Relaxed structures: FePt4Pd4

One point defect at a time was put into FePt4Pd4: Pd vacancy; C interstitial. The perfect cell has 27 atoms. Its lattice was held, and the atoms relaxed.

FePt4Pd4 (I4/mmm), spin-polarized, relaxed in PBEsol:
{"group": "I4/mmm", "cell": {"a": 8.213, "c": 3.87}, "sites": [["Fe", "2a", 0, 0, 0], ["Pd", "8i", 0, 0.3293, 0], ["Pt", "8h", 0.163, 0.163, 0.5]]}

A neutral Pd vacancy in FePt4Pd4 (I4/mmm), 27-atom cell, spin-polarized, relaxed in PBEsol:
{"group": "Imm2", "cell": {"a": 8.213, "b": 11.611, "c": 8.213}, "sites": [["Fe", "2a", 0, 0, 0.0055], ["Fe", "4d", 0, 0.3321, 0.9999], ["Pd", "2a", 0, 0, 0.6698], ["Pd", "4c", 0.1705, 0.5, 0.4991], ["Pd", "4d", 0, 0.3318, 0.3275], ["Pd", "4d", 0, 0.3332, 0.6697], ["Pd", "8e", 0.1685, 0.1641, 0.4979], ["Pt", "4c", 0.1637, 0.5, 0.1619], ["Pt", "4c", 0.1653, 0.5, 0.8362], ["Pt", "8e", 0.1602, 0.1616, 0.1661], ["Pt", "8e", 0.1636, 0.168, 0.8377]]}

A neutral C interstitial in FePt4Pd4 (I4/mmm), 27-atom cell, spin-polarized, relaxed in PBEsol:
{"group": "Imm2", "cell": {"a": 8.213, "b": 11.611, "c": 8.213}, "sites": [["C", "2b", 0, 0.5, 0.6694], ["Fe", "2a", 0, 0, 0.0005], ["Fe", "4d", 0, 0.3302, 0.006], ["Pd", "2a", 0, 0, 0.3299], ["Pd", "2a", 0, 0, 0.6697], ["Pd", "4c", 0.1725, 0.5, 0.4944], ["Pd", "4d", 0, 0.3277, 0.6687], ["Pd", "4d", 0, 0.3325, 0.3275], ["Pd", "8e", 0.1705, 0.1671, 0.4995], ["Pt", "4c", 0.1629, 0.5, 0.1631], ["Pt", "4c", 0.1699, 0.5, 0.8413], ["Pt", "8e", 0.1609, 0.168, 0.1622], ["Pt", "8e", 0.163, 0.1661, 0.8366]]}
